Relaxed structures: Fm-3m KH(110) on F-43m GaN(110)

2 cells of KH(110) on 3 of GaN(110), with [001] along [1-1-2]; the film is strained by −2.1% and −2.1% in the plane and +1.3% along its normal. The learned potential PET-MAD placed the film on the substrate, for up to three pairs of terminations. DFT then relaxed up to 6 Å on each side of the interface, with the rest of the substrate held and the rest of the film rigid, and the same atoms of each slab alone.

The interface (36 Ga, 20 H, 20 K and 36 N atoms), relaxed in r2SCAN+rVV10:
112
Lattice="3.1795 4.4965 0 -6.359 4.4965 0 0 0 50.4" pbc="T T F"
N -3.177 3.362 6.695
N 0.003 3.362 6.695
N -3.177 7.858 6.695
Ga -1.588 2.466 6.923
Ga 1.592 2.466 6.923
Ga -1.588 6.962 6.923
Ga 0.002 0.015 8.253
Ga -3.177 4.512 8.253
Ga 0.002 4.512 8.253
N -4.768 5.612 8.293
N -1.588 5.612 8.293
N 1.591 5.612 8.293
Ga -1.589 2.258 9.905
Ga 1.591 2.258 9.905
N -3.179 3.382 9.878
N 0.001 3.382 9.878
Ga -1.589 6.754 9.905
N -3.179 7.878 9.878
Ga 0 0 11.471
N -1.59 1.124 11.471
Ga -3.179 4.497 11.471
Ga 0 4.497 11.471
N -4.769 5.621 11.471
N -1.59 5.621 11.471
Ga -1.59 2.248 13.061
Ga 1.59 2.248 13.061
N -3.179 3.372 13.061
N 0 3.372 13.061
Ga -1.59 6.745 13.061
N -3.179 7.869 13.061
Ga 0 0 14.65
N -1.59 1.124 14.65
Ga -3.179 4.497 14.65
Ga 0 4.497 14.65
N -4.769 5.621 14.65
N -1.59 5.621 14.65
Ga -1.59 2.248 16.24
Ga 1.59 2.248 16.24
N -3.179 3.372 16.24
N 0 3.372 16.24
Ga -1.59 6.745 16.24
N -3.179 7.869 16.24
Ga 0 0 17.83
N -1.59 1.124 17.83
Ga -3.179 4.497 17.83
Ga 0 4.497 17.83
N -4.769 5.621 17.83
N -1.59 5.621 17.83
Ga -1.593 2.247 19.421
N -3.18 3.367 19.416
N 0.004 3.361 19.407
Ga -4.76 6.738 19.419
Ga -1.595 6.748 19.409
N -3.182 7.874 19.421
Ga 0 0.01 21.008
N -1.589 1.137 21.026
Ga -3.181 4.485 21.008
Ga 0.002 4.507 20.951
N -4.763 5.618 21
N -1.596 5.615 20.982
Ga -1.572 2.275 22.645
N -3.192 3.336 22.597
N 0.027 3.361 22.579
Ga -4.74 6.718 22.618
Ga -1.632 6.759 22.579
N -3.193 7.884 22.6
Ga 0.005 4.809 23.807
Ga -3.227 4.514 24.145
N -1.629 5.571 24.094
Ga 0.029 0.075 24.158
N -4.76 5.627 24.179
N -1.577 1.148 24.278
H -3.147 8.249 25.593
H -3.256 3.771 25.674
K 0.926 2.897 25.944
K -1.962 6.172 26.456
K -2.008 2.022 27.138
H -0.504 4.344 27.759
K -5.234 4.502 27.774
H -3.844 6.707 28.083
H -0.552 1.07 29.636
H -3.746 3.15 29.551
K 0.986 3.358 29.771
K -2.145 5.407 29.751
K -2.172 2.12 31.703
K -5.351 4.369 31.703
H -0.582 4.369 31.703
H -3.762 6.617 31.703
H -0.582 0.996 33.717
H -3.762 3.244 33.717
K 1.008 3.244 33.717
K -2.172 5.493 33.717
K -2.172 2.12 35.73
K -5.351 4.369 35.73
H -0.582 4.369 35.73
H -3.762 6.617 35.73
H -0.582 0.996 37.744
H -3.762 3.244 37.744
K 1.008 3.244 37.744
K -2.172 5.493 37.744
H -0.585 4.364 39.706
H -3.765 6.612 39.706
K -2.187 2.12 39.758
K -5.366 4.369 39.758
H -0.589 0.998 41.835
H -3.768 3.246 41.835
K 1.015 3.25 41.752
K -2.164 5.498 41.752
H -0.583 4.367 43.614
H -3.762 6.615 43.614
K -2.173 2.121 43.75
K -5.353 4.369 43.75

The strained slab of Fm-3m KH(110) alone (20 H and 20 K atoms), relaxed in r2SCAN+rVV10:
40
Lattice="3.1795 4.4965 0 -6.359 4.4965 0 0 0 32" pbc="T T F"
K 1.004 3.237 7.025
K -2.179 5.485 7.017
H -0.585 0.988 7.083
H -3.768 3.236 7.077
H -0.587 4.363 8.908
H -3.763 6.61 8.91
K -2.176 2.115 8.955
K -5.352 4.362 8.959
H -0.582 0.991 10.984
H -3.758 3.243 10.985
K 1.006 3.239 10.966
K -2.167 5.493 10.965
K -2.166 2.12 12.96
K -5.346 4.368 12.96
H -0.576 4.368 12.96
H -3.756 6.616 12.96
H -0.576 0.996 14.973
H -3.756 3.244 14.973
K 1.014 3.244 14.973
K -2.166 5.492 14.973
K -2.166 2.12 16.987
K -5.346 4.368 16.987
H -0.576 4.368 16.987
H -3.756 6.616 16.987
H -0.576 0.996 19
H -3.756 3.244 19
K 1.014 3.244 19
K -2.166 5.492 19
K -2.181 2.12 21.015
K -5.36 4.368 21.015
H -0.579 4.363 20.963
H -3.759 6.611 20.963
K 1.021 3.249 23.008
K -2.158 5.498 23.008
H -0.583 0.997 23.092
H -3.762 3.245 23.092
H -0.577 4.367 24.87
H -3.756 6.615 24.87
K -2.167 2.12 25.006
K -5.347 4.369 25.006
